Relaxed structures from a DFT study of Cu (Fm-3m); in shear on (111) along [-1-12]

They can include metastable forms, forms that only their symmetry keeps from distorting, and reference structures, such as a clean host or a free molecule. Many lattices were held, and may come from another functional.

The crystal (Cu), relaxed in r2SCAN with its shear strain held at 1.4% and its other strains free:
{"group": "C2/m", "cell": {"a": 4.389, "b": 2.519, "c": 2.513, "beta": 124.8}, "sites": [["Cu", "2a", 0, 0, 0]]}

The crystal (Cu), relaxed in r2SCAN with its shear strain held at 3.5% and its other strains free:
{"group": "C2/m", "cell": {"a": 4.405, "b": 2.509, "c": 2.492, "beta": 124.07}, "sites": [["Cu", "2a", 0, 0, 0]]}

The crystal (Cu), relaxed in r2SCAN with its shear strain held at 7% and its other strains free:
{"group": "C2/m", "cell": {"a": 4.428, "b": 2.493, "c": 2.461, "beta": 122.76}, "sites": [["Cu", "2a", 0, 0, 0]]}

The crystal (Cu), relaxed in r2SCAN with its shear strain held at 10.5% and its other strains free:
{"group": "C2/m", "cell": {"a": 4.443, "b": 2.479, "c": 2.433, "beta": 121.31}, "sites": [["Cu", "2a", 0, 0, 0]]}

The crystal (Cu), relaxed in r2SCAN with its shear strain held at 14% and its other strains free:
{"group": "C2/m", "cell": {"a": 4.447, "b": 2.468, "c": 2.41, "beta": 119.68}, "sites": [["Cu", "2a", 0, 0, 0]]}

The crystal (Cu), relaxed in r2SCAN with its shear strain held at 17.5% and its other strains free:
{"group": "C2/m", "cell": {"a": 4.437, "b": 2.46, "c": 2.392, "beta": 117.86}, "sites": [["Cu", "2a", 0, 0, 0]]}

The crystal (Cu), relaxed in r2SCAN with its shear strain held at 21% and its other strains free:
{"group": "C2/m", "cell": {"a": 4.42, "b": 2.454, "c": 2.38, "beta": 115.92}, "sites": [["Cu", "2a", 0, 0, 0]]}

The crystal (Cu), relaxed in r2SCAN with its shear strain held at 24.5% and its other strains free:
{"group": "C2/m", "cell": {"a": 4.396, "b": 2.452, "c": 2.372, "beta": 113.87}, "sites": [["Cu", "2a", 0, 0, 0]]}

The crystal (Cu), relaxed in r2SCAN with its shear strain held at 31.5% and its other strains free:
{"group": "C2/m", "cell": {"a": 4.349, "b": 2.45, "c": 2.366, "beta": 109.75}, "sites": [["Cu", "2a", 0, 0, 0]]}

The crystal (Cu), relaxed in r2SCAN with its shear strain held at 28% and its other strains free:
{"group": "C2/m", "cell": {"a": 4.372, "b": 2.451, "c": 2.368, "beta": 111.81}, "sites": [["Cu", "2a", 0, 0, 0]]}

The crystal (Cu), relaxed in PBEsol with its shear strain held at 1.4% and its other strains free:
{"group": "C2/m", "cell": {"a": 4.376, "b": 2.512, "c": 2.506, "beta": 124.8}, "sites": [["Cu", "2a", 0, 0, 0]]}

The crystal (Cu), relaxed in PBEsol with its shear strain held at 3.5% and its other strains free:
{"group": "C2/m", "cell": {"a": 4.393, "b": 2.502, "c": 2.485, "beta": 124.07}, "sites": [["Cu", "2a", 0, 0, 0]]}

The crystal (Cu), relaxed in PBEsol with its shear strain held at 7% and its other strains free:
{"group": "C2/m", "cell": {"a": 4.414, "b": 2.487, "c": 2.454, "beta": 122.74}, "sites": [["Cu", "2a", 0, 0, 0]]}

The crystal (Cu), relaxed in PBEsol with its shear strain held at 10.5% and its other strains free:
{"group": "C2/m", "cell": {"a": 4.426, "b": 2.473, "c": 2.426, "beta": 121.26}, "sites": [["Cu", "2a", 0, 0, 0]]}

The crystal (Cu), relaxed in PBEsol with its shear strain held at 14% and its other strains free:
{"group": "C2/m", "cell": {"a": 4.428, "b": 2.462, "c": 2.404, "beta": 119.61}, "sites": [["Cu", "2a", 0, 0, 0]]}

The crystal (Cu), relaxed in PBEsol with its shear strain held at 17.5% and its other strains free:
{"group": "C2/m", "cell": {"a": 4.419, "b": 2.453, "c": 2.387, "beta": 117.8}, "sites": [["Cu", "2a", 0, 0, 0]]}

The crystal (Cu), relaxed in PBEsol with its shear strain held at 21% and its other strains free:
{"group": "C2/m", "cell": {"a": 4.399, "b": 2.449, "c": 2.374, "beta": 115.83}, "sites": [["Cu", "2a", 0, 0, 0]]}

The crystal (Cu), relaxed in PBEsol with its shear strain held at 24.5% and its other strains free:
{"group": "C2/m", "cell": {"a": 4.376, "b": 2.446, "c": 2.367, "beta": 113.79}, "sites": [["Cu", "2a", 0, 0, 0]]}

The crystal (Cu), relaxed in PBEsol with its shear strain held at 31.5% and its other strains free:
{"group": "C2/m", "cell": {"a": 4.33, "b": 2.443, "c": 2.361, "beta": 109.68}, "sites": [["Cu", "2a", 0, 0, 0]]}

The crystal (Cu), relaxed in PBEsol with its shear strain held at 28% and its other strains free:
{"group": "C2/m", "cell": {"a": 4.352, "b": 2.444, "c": 2.363, "beta": 111.73}, "sites": [["Cu", "2a", 0, 0, 0]]}

The crystal (Cu), relaxed in RPBE with its shear strain held at 1.4% and its other strains free:
{"group": "C2/m", "cell": {"a": 4.511, "b": 2.59, "c": 2.583, "beta": 124.8}, "sites": [["Cu", "2a", 0, 0, 0]]}

The crystal (Cu), relaxed in RPBE with its shear strain held at 3.5% and its other strains free:
{"group": "C2/m", "cell": {"a": 4.528, "b": 2.58, "c": 2.562, "beta": 124.07}, "sites": [["Cu", "2a", 0, 0, 0]]}

The crystal (Cu), relaxed in RPBE with its shear strain held at 7% and its other strains free:
{"group": "C2/m", "cell": {"a": 4.549, "b": 2.564, "c": 2.53, "beta": 122.73}, "sites": [["Cu", "2a", 0, 0, 0]]}

The crystal (Cu), relaxed in RPBE with its shear strain held at 10.5% and its other strains free:
{"group": "C2/m", "cell": {"a": 4.56, "b": 2.551, "c": 2.502, "beta": 121.24}, "sites": [["Cu", "2a", 0, 0, 0]]}

The crystal (Cu), relaxed in RPBE with its shear strain held at 14% and its other strains free:
{"group": "C2/m", "cell": {"a": 4.56, "b": 2.54, "c": 2.479, "beta": 119.57}, "sites": [["Cu", "2a", 0, 0, 0]]}

The crystal (Cu), relaxed in RPBE with its shear strain held at 17.5% and its other strains free:
{"group": "C2/m", "cell": {"a": 4.549, "b": 2.532, "c": 2.461, "beta": 117.73}, "sites": [["Cu", "2a", 0, 0, 0]]}

The crystal (Cu), relaxed in RPBE with its shear strain held at 21% and its other strains free:
{"group": "C2/m", "cell": {"a": 4.531, "b": 2.527, "c": 2.449, "beta": 115.78}, "sites": [["Cu", "2a", 0, 0, 0]]}

The crystal (Cu), relaxed in RPBE with its shear strain held at 24.5% and its other strains free:
{"group": "C2/m", "cell": {"a": 4.509, "b": 2.524, "c": 2.442, "beta": 113.76}, "sites": [["Cu", "2a", 0, 0, 0]]}

The crystal (Cu), relaxed in RPBE with its shear strain held at 31.5% and its other strains free:
{"group": "C2/m", "cell": {"a": 4.464, "b": 2.52, "c": 2.436, "beta": 109.67}, "sites": [["Cu", "2a", 0, 0, 0]]}

The crystal (Cu), relaxed in RPBE with its shear strain held at 28% and its other strains free:
{"group": "C2/m", "cell": {"a": 4.486, "b": 2.522, "c": 2.437, "beta": 111.71}, "sites": [["Cu", "2a", 0, 0, 0]]}
